Relaxed crystal structures

Sc2OsSi (Fm-3m), relaxed in PBE:
{"group": "Fm-3m", "cell": {"a": 6.48}, "sites": [["Sc", "8c", 0.25, 0.25, 0.25], ["Os", "4a", 0, 0, 0], ["Si", "4b", 0.5, 0.5, 0.5]]}

TiReOsSi (F-43m), relaxed in PBE:
{"group": "F-43m", "cell": {"a": 6.069}, "sites": [["Si", "4a", 0, 0, 0], ["Ti", "4b", 0.5, 0.5, 0.5], ["Os", "4c", 0.25, 0.25, 0.25], ["Re", "4d", 0.75, 0.75, 0.75]]}

LiTaOsSi (F-43m), relaxed in PBE:
{"group": "F-43m", "cell": {"a": 6.074}, "sites": [["Si", "4a", 0, 0, 0], ["Ta", "4b", 0.5, 0.5, 0.5], ["Os", "4c", 0.25, 0.25, 0.25], ["Li", "4d", 0.75, 0.75, 0.75]]}

MgTiOsSi (F-43m), relaxed in PBE:
{"group": "F-43m", "cell": {"a": 6.145}, "sites": [["Si", "4a", 0, 0, 0], ["Ti", "4b", 0.5, 0.5, 0.5], ["Os", "4c", 0.25, 0.25, 0.25], ["Mg", "4d", 0.75, 0.75, 0.75]]}

TiVOsSi (F-43m), relaxed in PBE:
{"group": "F-43m", "cell": {"a": 6.066}, "sites": [["Si", "4a", 0, 0, 0], ["Ti", "4b", 0.5, 0.5, 0.5], ["Os", "4c", 0.25, 0.25, 0.25], ["V", "4d", 0.75, 0.75, 0.75]]}

TiMnOsSi (F-43m), relaxed in PBE:
{"group": "F-43m", "cell": {"a": 5.926}, "sites": [["Si", "4a", 0, 0, 0], ["Ti", "4b", 0.5, 0.5, 0.5], ["Os", "4c", 0.25, 0.25, 0.25], ["Mn", "4d", 0.75, 0.75, 0.75]]}

VMnOsSi (F-43m), relaxed in PBE:
{"group": "F-43m", "cell": {"a": 5.829}, "sites": [["Si", "4a", 0, 0, 0], ["V", "4b", 0.5, 0.5, 0.5], ["Os", "4c", 0.25, 0.25, 0.25], ["Mn", "4d", 0.75, 0.75, 0.75]]}

LiNbOsSi (F-43m), relaxed in PBE:
{"group": "F-43m", "cell": {"a": 6.071}, "sites": [["Si", "4a", 0, 0, 0], ["Nb", "4b", 0.5, 0.5, 0.5], ["Os", "4c", 0.25, 0.25, 0.25], ["Li", "4d", 0.75, 0.75, 0.75]]}

CeOsSi2 (Immm), relaxed in PBE:
{"group": "Immm", "cell": {"a": 4.243, "b": 8.851, "c": 15.775}, "sites": [["Ce", "4i", 0, 0, 0.29], ["Ce", "4h", 0, 0.245, 0.5], ["Os", "8l", 0, 0.2479, 0.1426], ["Si", "4i", 0, 0, 0.0775], ["Si", "4j", 0.5, 0, 0.4237], ["Si", "8l", 0, 0.341, 0.2999]]}

CeScOs2Si4 (Immm), relaxed in PBE:
{"group": "Immm", "cell": {"a": 4.091, "b": 8.748, "c": 15.617}, "sites": [["Sc", "4i", 0, 0, 0.2907], ["Ce", "4h", 0, 0.2432, 0.5], ["Os", "8l", 0, 0.2483, 0.1429], ["Si", "4i", 0, 0, 0.0785], ["Si", "4j", 0.5, 0, 0.4217], ["Si", "8l", 0, 0.3431, 0.2948]]}

LiTiOsSi (F-43m), relaxed in PBE:
{"group": "F-43m", "cell": {"a": 5.992}, "sites": [["Si", "4a", 0, 0, 0], ["Ti", "4b", 0.5, 0.5, 0.5], ["Os", "4c", 0.25, 0.25, 0.25], ["Li", "4d", 0.75, 0.75, 0.75]]}

LiOsAlSi (F-43m), relaxed in PBE:
{"group": "F-43m", "cell": {"a": 5.944}, "sites": [["Si", "4a", 0, 0, 0], ["Al", "4b", 0.5, 0.5, 0.5], ["Os", "4c", 0.25, 0.25, 0.25], ["Li", "4d", 0.75, 0.75, 0.75]]}

CeOsSi2 (Cmcm), relaxed in PBE:
{"group": "Cmcm", "cell": {"a": 4.172, "b": 17.115, "c": 4.175}, "sites": [["Ce", "4c", 0, 0.1077, 0.25], ["Os", "4c", 0, 0.3252, 0.25], ["Si", "4c", 0, 0.4635, 0.25], ["Si", "4c", 0, 0.75, 0.25]]}

Ti3Mn4Os2Si3 (Imm2), relaxed in PBE:
{"group": "Imm2", "cell": {"a": 4.151, "b": 12.459, "c": 5.9}, "sites": [["Mn", "2a", 0, 0, 0], ["Os", "4d", 0, 0.3345, 0.0014], ["Mn", "2a", 0, 0, 0.5044], ["Mn", "4d", 0, 0.3333, 0.4997], ["Si", "2b", 0, 0.5, 0.7436], ["Si", "4d", 0, 0.1657, 0.7549], ["Ti", "2b", 0, 0.5, 0.263], ["Ti", "4d", 0, 0.1637, 0.2444]]}
